Relaxed point defects in SbAsTe2Se (C2/m)

Each is one defect in a periodic cell, named by the atoms that it adds and removes. Nearby atoms may have rearranged, and its site needn't be the most stable one. Unless it was free, the lattice is the bulk crystal's, which may come from another functional.

Sn in place of one Sb atom (As10Sb9Se10SnTe20, charge +1), loosely relaxed in r2SCAN+rVV10:
50
Lattice="-0.8206 0 9.5747 7.5178 -10.1464 0.0402 7.5178 10.1464 0.0402" pbc="T T T"
Te 5.508 -4.033 0.39
Te 12.991 -2.069 0.405
Te 5.511 -0.004 0.368
Te 12.989 2.072 0.403
Te 5.513 4.029 0.399
As 2.79 -0.001 1.333
As 10.297 -6.13 1.401
As 10.356 -2.065 1.37
As 10.352 2.069 1.367
As 10.291 6.137 1.39
Te 7.844 -6.098 2.842
Te 0.359 0.002 2.776
Te 7.837 6.098 2.835
Te 7.863 -1.937 3.017
Te 7.86 1.934 3.009
Se 11.597 -0.002 3.126
Se 3.713 -2.022 3.229
Se 3.714 2.019 3.236
Se 11.218 -4.039 3.309
Se 11.211 4.034 3.302
Sb 1.478 -2.024 4.538
Sn 9.443 -0.002 4.48
Sb 1.476 2.019 4.541
Sb 8.978 -4.103 4.591
Sb 8.968 4.098 4.578
Sb 5.208 -4.054 5.085
Sb 12.779 -2.021 5.115
Sb 5.254 0.001 5.065
Sb 12.769 2.027 5.108
Sb 5.213 4.052 5.09
Se 2.951 -4.025 6.342
Se 10.412 -1.895 6.298
Se 10.406 1.895 6.298
Se 2.956 4.022 6.348
Se 3.006 -0.003 6.369
Te 6.301 -6.085 6.845
Te 6.354 -2.034 6.833
Te 6.353 2.025 6.836
Te 13.879 0.004 6.864
Te 6.3 6.085 6.85
As 3.871 -1.989 8.234
As 3.87 1.986 8.244
As 3.865 -6.014 8.309
As 11.366 -0.002 8.313
As 3.864 6.006 8.316
Te 1.145 -2.023 9.221
Te 1.148 2.029 9.229
Te 8.679 -4.075 9.311
Te 8.709 -0.006 9.27
Te 8.68 4.071 9.304

Sn in place of one Sb atom (As10Sb9Se10SnTe20, atomic moments summing to 0.6 μB), relaxed in r2SCAN+rVV10:
50
Lattice="-0.8206 0 9.5747 7.5178 -10.1464 0.0402 7.5178 10.1464 0.0402" pbc="T T T"
Te 5.537 -4.073 0.372
Te 13.016 -2.033 0.436
Te 5.545 -0.001 0.363
Te 13.018 2.031 0.438
Te 5.537 4.072 0.369
As 2.841 0.002 1.345
As 10.337 -6.085 1.356
As 10.327 -2.012 1.427
As 10.321 2.016 1.421
As 10.339 6.089 1.363
Te 7.866 -6.118 2.814
Te 0.374 -0.002 2.776
Te 7.871 6.115 2.822
Te 7.831 -2.024 2.866
Te 7.833 2.022 2.864
Se 3.744 -2.015 3.242
Se 11.321 -0.003 3.239
Se 3.746 2.012 3.241
Se 11.214 -4.043 3.293
Se 11.218 4.04 3.296
Sb 8.951 -4.079 4.536
Sb 1.503 -2.026 4.533
Sb 1.503 2.021 4.527
Sb 8.956 4.072 4.541
Sn 9.103 -0.003 4.628
Sb 5.232 -4.063 5.087
Sb 12.724 -2.011 5.093
Sb 5.256 0.001 5.061
Sb 12.73 2.016 5.102
Sb 5.238 4.067 5.092
Se 2.982 -4.043 6.348
Se 2.986 4.041 6.349
Se 10.459 -1.999 6.389
Se 3.022 0.001 6.366
Se 10.463 1.996 6.391
Te 6.348 -6.109 6.814
Te 6.389 -2.032 6.815
Te 13.875 -0.004 6.849
Te 6.39 2.029 6.815
Te 6.35 6.112 6.817
As 3.907 2.024 8.25
As 3.888 -6.108 8.29
As 3.909 -2.026 8.254
As 11.391 0 8.328
As 3.888 6.104 8.286
Te 1.211 -2.027 9.217
Te 1.211 2.024 9.212
Te 8.717 -4.056 9.279
Te 8.704 -0.002 9.282
Te 8.716 4.057 9.281

Sn in place of one Sb atom (As20Sb19Se20SnTe40, charge -1), relaxed in r2SCAN+rVV10:
100
Lattice="-15.0356 0 -0.0804 -6.6972 10.1464 -9.6149 -6.6972 -10.1464 -9.6149" pbc="T T T"
Te -22.9 -0.005 -18.928
As -25.583 0.004 -17.943
Te -20.646 -2.054 -16.532
Te -20.645 2.046 -16.53
Te -13.102 -0.002 -16.441
Se -24.681 -2.025 -16.091
Se -24.681 2.027 -16.09
Se -17.209 0.002 -16.032
Sb -19.485 -4.034 -14.795
Sb -19.488 4.04 -14.795
Sb -11.904 -2.024 -14.702
Sb -11.904 2.03 -14.701
Sn -19.529 0.002 -14.598
Sb -23.225 -4.075 -14.208
Sb -15.748 -2.019 -14.215
Sb -23.182 -0.011 -14.2
Sb -15.752 2.007 -14.217
Sb -23.225 4.056 -14.206
Se -17.962 -6.093 -12.857
Se -17.962 6.083 -12.856
Se -10.448 -4.061 -12.824
Se -17.967 -2.05 -12.85
Se -10.415 -0.006 -12.826
Se -17.967 2.039 -12.849
Se -10.448 4.051 -12.821
Te -22.018 -6.096 -12.481
Te -14.517 -4.041 -12.452
Te -22.026 -2.047 -12.463
Te -14.527 0 -12.474
Te -22.027 2.041 -12.462
Te -14.515 4.042 -12.454
Te -22.019 6.091 -12.479
As -17.049 -8.114 -11.013
As -17.051 -4.056 -11.035
As -9.533 -2.043 -10.97
As -17.057 -0.007 -11.033
As -9.535 2.03 -10.97
As -17.051 4.041 -11.035
As -17.049 8.099 -11.012
As -9.546 -6.121 -10.949
As -9.545 6.106 -10.95
Te -19.733 -8.116 -10.029
Te -12.215 -6.095 -9.992
Te -19.741 -4.061 -10.031
Te -12.228 -2.024 -9.998
Te -19.744 0 -10.033
Te -12.229 2.026 -9.998
Te -19.739 4.062 -10.034
Te -12.217 6.098 -9.991
Te -19.733 8.119 -10.03
Te -8.692 -8.125 -9.256
Te -16.208 -6.086 -9.317
Te -8.7 -4.074 -9.266
Te -16.214 -2.031 -9.322
Te -8.697 -0.004 -9.27
Te -16.213 2.02 -9.322
Te -8.698 4.063 -9.267
Te -16.209 6.076 -9.316
Te -8.692 8.116 -9.256
As -18.885 -6.083 -8.335
As -11.394 -4.058 -8.303
As -18.896 -2.027 -8.338
As -11.389 0.004 -8.294
As -18.896 2.034 -8.338
As -11.394 4.069 -8.303
As -18.885 6.089 -8.337
As -11.42 -8.139 -8.233
As -11.42 8.148 -8.23
Te -13.938 -4.038 -6.879
Te -13.934 -0.003 -6.859
Te -13.939 4.035 -6.879
Te -6.41 -6.098 -6.818
Te -6.414 -2.036 -6.822
Te -6.414 2.029 -6.823
Te -6.41 6.091 -6.818
Se -17.993 -4.058 -6.479
Se -17.997 0.001 -6.481
Se -17.993 4.061 -6.48
Se -10.501 -6.083 -6.44
Se -10.478 -2.025 -6.441
Se -10.48 2.027 -6.441
Se -10.5 6.086 -6.442
Sb -5.214 -4.057 -5.087
Sb -12.732 -2.026 -5.13
Sb -5.216 0.004 -5.091
Sb -12.735 2.034 -5.131
Sb -5.215 4.064 -5.087
Sb -9.013 -4.074 -4.551
Sb -16.524 -2.034 -4.584
Sb -9.011 -0.006 -4.561
Sb -16.527 2.016 -4.583
Sb -9.013 4.061 -4.553
Se -3.752 -2.037 -3.206
Se -11.262 -0.004 -3.246
Se -3.755 2.026 -3.205
Te -15.326 -0.001 -2.857
Te -7.807 -2.031 -2.827
Te -7.806 2.033 -2.828
As -2.844 -0.008 -1.314
Te -5.533 0.002 -0.351
